Relaxed point defects in CuGaSe2 (P-4m2)

Each is one defect in a periodic cell, named by the atoms that it adds and removes. Nearby atoms may have rearranged, and its site needn't be the most stable one. Unless it was free, the lattice is the bulk crystal's, which may come from another functional.

Cu in place of one Ga atom (Cu13Ga11Se24, charge -2), relaxed in r2SCAN:
48
Lattice="-3.929 -7.8579 -5.6462 3.929 -7.8579 5.6462 -7.8579 3.929 5.6462" pbc="T T T"
Cu -3.949 -7.835 -5.616
Ga -5.831 -5.887 -2.896
Cu -1.964 -5.896 -2.812
Ga -1.971 -9.754 -2.748
Se -1.958 -11.789 -1.374
Se -5.89 -7.84 -1.379
Se -1.958 -7.832 -1.376
Se -1.957 -3.952 -1.385
Se -5.897 -3.94 -1.39
Cu -3.925 -11.79 0.005
Cu -0.007 -11.823 0.027
Cu -7.856 -7.856 0.001
Cu -3.904 -7.869 -0.021
Cu -0.016 -7.888 -0.017
Cu -7.836 -3.911 0.027
Cu -3.907 -3.905 -0.036
Cu -0.025 -3.907 -0.016
Se -3.94 -5.885 1.349
Se 0.007 -5.897 1.344
Se 0.034 -13.759 1.394
Se -3.946 -9.82 1.383
Se 0.01 -9.833 1.374
Se -7.87 -5.898 1.384
Se -7.893 -1.969 1.388
Se -3.925 -1.963 1.375
Se 0.015 -1.962 1.382
Ga -1.951 -9.834 2.816
Ga -5.899 -5.882 2.823
Ga -1.961 -5.889 2.788
Ga 1.948 -5.89 2.83
Ga -5.958 -1.944 2.752
Ga -1.953 -1.94 2.811
Ga 1.953 -9.888 2.89
Ga -5.898 -9.83 2.857
Se -5.895 -11.796 4.299
Se -5.887 -7.85 4.288
Se 1.968 -7.851 4.263
Se -1.965 -7.846 4.252
Se -5.891 -3.908 4.26
Se -1.959 -3.928 4.258
Se -5.897 0 4.274
Cu 0.001 -7.858 5.635
Cu -3.93 -3.934 5.639
Cu -3.904 -7.89 5.679
Se -3.95 -5.895 7.021
Se -0.027 -5.896 7.023
Se -3.93 -1.968 7.023
Ga -1.988 -5.895 8.475

Cu in place of one Ga atom (Cu13Ga11Se24, charge -1, atomic moments summing to 0.9 μB), relaxed in r2SCAN:
48
Lattice="-3.929 -7.8579 -5.6462 3.929 -7.8579 5.6462 -7.8579 3.929 5.6462" pbc="T T T"
Cu -3.952 -7.834 -5.62
Ga -5.846 -5.891 -2.885
Ga -1.968 -9.747 -2.771
Cu -1.968 -5.891 -2.821
Se -1.96 -11.78 -1.381
Se -5.889 -7.843 -1.381
Se -1.964 -7.819 -1.369
Se -1.961 -3.965 -1.37
Se -5.883 -3.939 -1.393
Cu -3.922 -11.789 0.002
Cu -0.011 -11.823 0.022
Cu -7.858 -7.85 0.002
Cu -3.905 -7.873 -0.018
Cu -0.027 -7.891 -0.012
Cu -7.836 -3.899 0.013
Cu -3.904 -3.917 -0.013
Cu -0.03 -3.908 -0.004
Se 0.034 -13.758 1.392
Se -3.944 -9.823 1.375
Se 0.009 -9.841 1.369
Se -7.868 -5.884 1.378
Se -3.943 -5.896 1.358
Se 0.015 -5.9 1.351
Se -7.893 -1.965 1.394
Se -3.929 -1.964 1.372
Se 0.004 -1.954 1.377
Ga -5.896 -9.826 2.848
Ga -1.961 -9.833 2.818
Ga -5.902 -5.879 2.826
Ga -1.963 -5.89 2.795
Ga -5.951 -1.945 2.765
Ga -1.967 -1.948 2.82
Ga 1.961 -9.892 2.884
Se -5.894 -11.788 4.292
Se -5.888 -7.851 4.285
Se 1.965 -7.856 4.26
Se -1.952 -7.85 4.251
Se -5.894 -3.909 4.265
Se -1.96 -3.931 4.262
Se -5.898 0.002 4.277
Cu 0.007 -7.854 5.645
Cu -3.934 -3.943 5.642
Cu -3.905 -7.889 5.667
Se -3.946 -5.904 7.024
Se -0.023 -5.89 7.018
Se -3.921 -1.968 7.012
Ga -1.981 -5.896 8.477
Ga -5.89 -1.96 8.466

Ga in place of one Se atom (Cu12Ga13Se23, charge -1), relaxed in r2SCAN:
48
Lattice="-3.929 -7.8579 -5.6462 3.929 -7.8579 5.6462 -7.8579 3.929 5.6462" pbc="T T T"
Ga -5.739 -5.887 -2.899
Ga -2.116 -5.88 -2.878
Ga -1.971 -9.737 -2.795
Se -2.039 -11.769 -1.428
Se -1.912 -7.853 -1.309
Se -5.916 -7.85 -1.32
Se -5.927 -3.93 -1.322
Se -1.923 -3.913 -1.312
Cu -7.871 -7.851 0.036
Cu -3.919 -7.877 -0.019
Cu -3.928 -3.901 -0.017
Cu 0.036 -7.953 0.075
Cu -7.848 -3.888 0.09
Cu 0.02 -3.838 0.076
Ga 0.009 -13.754 1.119
Se -3.917 -5.887 1.339
Se 0.006 -5.895 1.335
Se -0.029 -9.989 1.352
Se -3.924 -9.833 1.366
Se -7.856 -5.89 1.404
Se -3.912 -1.971 1.405
Se -0.015 -1.807 1.37
Se -7.811 -1.948 1.456
Ga 1.937 -9.895 2.84
Ga -5.88 -9.834 2.814
Ga -5.858 -5.866 2.817
Ga -1.96 -5.897 2.801
Ga 1.956 -5.901 2.812
Ga -1.989 -9.882 2.862
Ga -5.874 -1.954 2.853
Ga -1.975 -1.909 2.874
Se -5.813 -7.854 4.245
Se -1.949 -7.865 4.249
Se 1.872 -7.881 4.228
Se -5.831 -11.792 4.26
Se -5.866 -3.935 4.308
Se -1.943 -3.933 4.256
Se -5.894 0.016 4.309
Cu -7.865 -7.836 5.392
Cu -3.876 -7.887 5.692
Cu -0.037 -7.856 5.701
Cu -0.017 -3.965 5.693
Cu -3.893 -3.943 5.659
Se -3.955 -5.899 7.038
Se -3.929 -1.971 7.028
Se -0.042 -5.907 7.054
Ga -1.966 -5.911 8.458
Cu -3.955 -3.962 11.053

Ga in place of one Se atom (Cu12Ga13Se23, charge -2, atomic moments summing to 0.6 μB), relaxed in r2SCAN:
48
Lattice="-3.929 -7.8579 -5.6462 3.929 -7.8579 5.6462 -7.8579 3.929 5.6462" pbc="T T T"
Ga -5.659 -5.868 -2.964
Ga -2.182 -5.887 -2.954
Ga -1.987 -9.772 -2.788
Se -1.991 -11.766 -1.383
Se -1.934 -3.926 -1.353
Se -1.934 -7.855 -1.342
Se -5.906 -7.849 -1.343
Se -5.924 -3.911 -1.341
Cu -3.937 -11.805 0.042
Cu -3.922 -7.881 -0.014
Cu -7.857 -7.85 0.027
Cu 0.009 -3.957 0.019
Cu -3.924 -3.887 -0.04
Cu -7.852 -3.899 0.065
Ga 0.014 -13.778 1.007
Se -3.896 -5.875 1.328
Se -3.947 -9.824 1.397
Se -0.041 -9.85 1.37
Se -7.859 -5.889 1.403
Se 0.017 -5.922 1.378
Se -7.817 -1.952 1.433
Se -3.902 -1.96 1.391
Se -0.018 -1.98 1.378
Ga 1.92 -9.871 2.844
Ga -5.849 -5.875 2.805
Ga -1.958 -5.88 2.817
Ga -5.875 -1.944 2.819
Ga -5.902 -9.835 2.863
Ga -1.985 -9.849 2.87
Ga 1.959 -5.906 2.869
Ga -1.964 -1.916 2.869
Se -5.869 -11.822 4.275
Se 1.935 -7.898 4.265
Se -5.862 -7.828 4.267
Se -1.962 -7.839 4.27
Se -5.854 -3.92 4.281
Se -1.959 -3.923 4.279
Se -5.886 0.008 4.293
Cu -7.857 -7.777 5.545
Cu -7.828 -3.969 5.645
Cu -7.864 3.793 5.56
Cu -3.91 -7.878 5.682
Cu -0.009 -7.841 5.671
Cu -3.911 -3.925 5.687
Se -3.963 -5.898 7.04
Se -0.027 -5.9 7.042
Se -3.938 -1.955 7.053
Ga -1.953 -5.905 8.441

Ga in place of one Cu atom (Cu11Ga13Se24, charge +2), loosely relaxed in r2SCAN:
48
Lattice="-3.929 -7.8579 -5.6462 3.929 -7.8579 5.6462 -7.8579 3.929 5.6462" pbc="T T T"
Ga -5.988 -5.908 -2.78
Se -1.975 -11.756 -1.368
Se -5.879 -7.86 -1.355
Se -1.971 -7.859 -1.35
Se -1.985 -3.954 -1.371
Se -5.901 -3.932 -1.374
Cu -3.934 -11.782 0.003
Cu -3.925 -7.87 0.03
Cu -7.835 -3.937 0.041
Cu -3.946 -3.942 0.004
Se -0.014 -13.728 1.38
Se -3.933 -9.837 1.374
Se -0.01 -9.829 1.361
Se -7.834 -5.912 1.363
Se -3.922 -5.896 1.36
Se 0.004 -5.892 1.359
Se -7.85 -1.954 1.352
Se -3.948 -1.977 1.353
Se -0.008 -1.987 1.371
Ga -1.971 -9.814 2.829
Ga -5.903 -9.725 2.783
Ga -9.737 -5.863 2.845
Ga -5.865 -5.875 2.824
Ga -1.966 -5.889 2.811
Ga -5.898 -1.986 2.825
Ga -9.744 -1.993 2.851
Ga -2.054 -1.957 2.858
Se -5.849 -11.777 4.262
Se 1.93 -7.856 4.251
Se -5.872 -7.836 4.283
Se -1.926 -7.85 4.27
Se -5.892 -3.928 4.278
Se -1.947 -3.926 4.264
Se -5.885 -0.016 4.274
Cu -3.893 -7.86 5.626
Cu -7.852 -7.848 5.608
Cu -7.852 -3.933 5.646
Cu -3.916 -3.933 5.612
Cu -7.866 -0.012 5.606
Cu -3.923 -0.012 5.642
Cu 0.003 -7.855 5.69
Se -3.943 -5.893 6.984
Se -0.036 -5.877 7.012
Se -3.931 -1.977 6.995
Ga -5.894 -5.98 8.421
Ga -2.009 -5.967 8.439
Ga -5.885 -1.873 8.422
Ga -3.926 -3.926 11.274
